Relaxed crystal structures

BaMoS4 (I41/a), relaxed in r2SCAN:
{"group": "I4_1/a", "origin": 2, "cell": {"a": 6.487, "c": 16.348}, "sites": [["Ba", "4b", 0, 0.25, 0.625], ["Mo", "4a", 0, 0.25, 0.125], ["S", "16f", 0.1086, -0.0049, 0.2014]]}
